Relaxed crystal structures

HfAl4C4 (P-3m1), relaxed in HSE06:
{"group": "P-3m1", "cell": {"a": 3.328, "c": 10.93}, "sites": [["Hf", "1a", 0, 0, 0], ["C", "2d", "2/3", "1/3", 0.1231], ["Al", "2d", "1/3", "2/3", 0.2101], ["C", "2d", "1/3", "2/3", 0.3856], ["Al", "2d", "2/3", "1/3", 0.4163]]}

Sc2Al2C3 (R-3m), relaxed in HSE06:
{"group": "R-3m", "cell": {"a": 3.371, "c": 25.554}, "sites": [["C", "3a", 0, 0, 0], ["Al", "6c", 0, 0, 0.1329], ["C", "6c", 0, 0, 0.2183], ["Sc", "6c", 0, 0, 0.3812]]}

Hf2Al4C5 (R-3m), relaxed in HSE06:
{"group": "R-3m", "cell": {"a": 3.318, "c": 40.806}, "sites": [["C", "3a", 0, 0, 0], ["Al", "6c", 0, 0, 0.0889], ["C", "6c", 0, 0, 0.136], ["Al", "6c", 0, 0, 0.1892], ["C", "6c", 0, 0, 0.2674], ["Hf", "6c", 0, 0, 0.3662]]}

ZrAl4C4 (P-3m1), relaxed in HSE06:
{"group": "P-3m1", "cell": {"a": 3.34, "c": 10.935}, "sites": [["Zr", "1a", 0, 0, 0], ["C", "2d", "2/3", "1/3", 0.1241], ["Al", "2d", "1/3", "2/3", 0.2104], ["C", "2d", "1/3", "2/3", 0.386], ["Al", "2d", "2/3", "1/3", 0.4163]]}

SrB2C2 (I4/mcm), relaxed in HSE06:
{"group": "I4/mcm", "cell": {"a": 5.382, "c": 8.151}, "sites": [["Sr", "4a", 0, 0, 0.25], ["B", "8h", 0.3601, 0.8601, 0], ["C", "8h", 0.1582, 0.6582, 0]]}

NaYB4C4 (I422), relaxed in HSE06:
{"group": "I422", "cell": {"a": 5.317, "c": 7.155}, "sites": [["Y", "2a", 0, 0, 0], ["Na", "2b", 0, 0, 0.5], ["B", "8j", 0.3612, 0.8612, 0.25], ["C", "8j", 0.1594, 0.6594, 0.25]]}

CaB2C4 (Amm2), relaxed in HSE06:
{"group": "Amm2", "cell": {"a": 4.408, "b": 7.9, "c": 4.551}, "sites": [["Ca", "2a", 0, 0, 0], ["B", "4e", 0.5, 0.1678, 0.1858], ["C", "4e", 0.5, 0.1588, 0.8437], ["C", "2b", 0.5, 0, 0.3613], ["C", "2b", 0.5, 0, 0.6824]]}

CaB2C2 (P4/mbm), relaxed in HSE06:
{"group": "P4/mbm", "cell": {"a": 5.33, "c": 3.765}, "sites": [["Ca", "2a", 0, 0, 0], ["B", "4h", 0.3608, 0.8608, 0.5], ["C", "4h", 0.1593, 0.6593, 0.5]]}

CaB2C2 (Pbam), relaxed in HSE06:
{"group": "Pbam", "cell": {"a": 5.31, "b": 10.198, "c": 4.032}, "sites": [["Ca", "4g", 0.1481, 0.1461, 0], ["C", "4h", 0.3952, 0.0436, 0.5], ["C", "4h", 0.2954, 0.3098, 0.5], ["B", "4h", 0.3565, 0.4638, 0.5], ["B", "4h", 0.4863, 0.1913, 0.5]]}
